Relaxed structures from a DFT study of a free-standing (010) film of 6 cation layers cut from polar orthorhombic (Pca21) ZrO2; polar axis c, with 1 × (O replaced by 2 F) on each face per 27 Å² cell

They can include metastable forms, forms that only their symmetry keeps from distorting, and reference structures, such as a clean host or a free molecule. Many lattices were held, and may come from another functional. Learned potentials proposed many of the starting structures, and made any amorphous part.

A film (4 F, 22 O and 12 Zr atoms), relaxed in r2SCAN+rVV10:
38
Lattice="5.0847 0 0 0 5.2732 0 0 0 29.6" pbc="T T F"
F 1.931 4.538 7.012
O 4.62 1.035 7.613
F 2.037 1.97 7.574
Zr 1.15 0.228 8.476
Zr 3.746 2.402 8.68
O 5.019 3.924 9.393
O 2.457 4.042 9.599
O 2.454 1.301 9.913
O 4.986 1.402 10.1
Zr 1.215 2.854 10.926
Zr 3.733 5.1 10.914
O 3.111 3.303 11.9
O 0.531 4.594 11.872
O 3.092 0.682 12.637
O 0.594 1.98 12.695
Zr 1.218 0.181 13.622
Zr 3.773 2.465 13.635
O 5.039 3.885 14.597
O 2.496 4.036 14.582
O 5.039 1.233 15.017
O 2.497 1.384 15.002
Zr 1.231 2.805 15.964
Zr 3.761 5.088 15.977
O 3.137 3.289 16.903
O 0.549 4.587 16.962
O 3.074 0.676 17.726
O 0.568 1.966 17.699
Zr 1.191 0.169 18.684
Zr 3.757 2.416 18.673
O 2.443 3.867 19.498
O 4.996 3.968 19.686
O 5 1.227 20
O 2.477 1.346 20.205
Zr 1.203 2.867 20.919
Zr 3.692 5.041 21.123
F 4.58 3.301 22.025
O 2.078 4.233 21.986
F 4.47 0.732 22.588

A film (4 F, 22 O and 12 Zr atoms), relaxed in r2SCAN+rVV10:
38
Lattice="5.0847 0 0 0 5.2732 0 0 0 29.4" pbc="T T F"
F 1.93 4.538 6.98
F 2.03 1.971 7.533
O 4.614 1.043 7.572
Zr 1.142 0.234 8.438
Zr 3.737 2.408 8.64
O 5.01 3.929 9.356
O 2.449 4.048 9.564
O 2.446 1.307 9.875
O 4.976 1.406 10.061
Zr 1.204 2.859 10.889
Zr 3.725 5.106 10.878
O 0.519 4.596 11.841
O 3.096 3.309 11.865
O 3.082 0.683 12.603
O 0.584 1.977 12.653
Zr 1.216 0.187 13.59
Zr 3.765 2.474 13.596
O 5.033 3.88 14.56
O 2.492 4.042 14.569
O 5.033 1.243 14.977
O 2.492 1.41 14.964
Zr 1.21 2.821 15.945
Zr 3.763 5.115 15.938
O 0.551 4.593 16.911
O 3.045 3.337 16.95
O 3.076 0.683 17.639
O 0.504 1.934 17.679
Zr 3.752 2.484 18.637
Zr 1.229 0.211 18.658
O 5.037 3.937 19.52
O 2.484 4.083 19.723
O 2.48 1.485 19.904
O 5.045 1.282 20.207
Zr 1.189 2.902 20.925
Zr 3.794 5.08 21.132
O 0.192 4.177 22.046
F 2.79 3.421 22.097
F 2.776 0.852 22.42

A film (4 F, 22 O and 12 Zr atoms), relaxed in r2SCAN+rVV10:
38
Lattice="5.0847 0 0 0 5.2732 0 0 0 29.3" pbc="T T F"
F 0.227 4.422 7.011
F 0.271 1.851 7.305
O 2.753 1.107 7.361
Zr 1.279 0.195 8.278
Zr 3.761 2.377 8.48
O 2.531 3.996 9.198
O 5.049 3.786 9.517
O 5.056 1.188 9.681
O 2.527 1.339 9.89
Zr 1.24 2.789 10.777
Zr 3.804 5.067 10.755
O 3.069 3.347 11.735
O 0.559 4.589 11.782
O 3.118 0.681 12.502
O 0.526 1.93 12.454
Zr 1.258 0.161 13.478
Zr 3.781 2.461 13.463
O 5.066 3.854 14.448
O 2.524 4.038 14.459
O 5.066 1.237 14.838
O 2.524 1.421 14.85
Zr 1.239 2.814 15.834
Zr 3.8 5.114 15.82
O 3.069 3.344 16.844
O 0.576 4.594 16.796
O 3.101 0.685 17.516
O 0.526 1.928 17.563
Zr 1.26 0.208 18.543
Zr 3.781 2.486 18.522
O 5.068 3.935 19.408
O 2.513 4.086 19.616
O 2.506 1.489 19.781
O 5.073 1.279 20.099
Zr 1.217 2.898 20.818
Zr 3.821 5.079 21.021
O 0.212 4.17 21.937
F 2.814 3.421 21.991
F 2.77 0.85 22.289
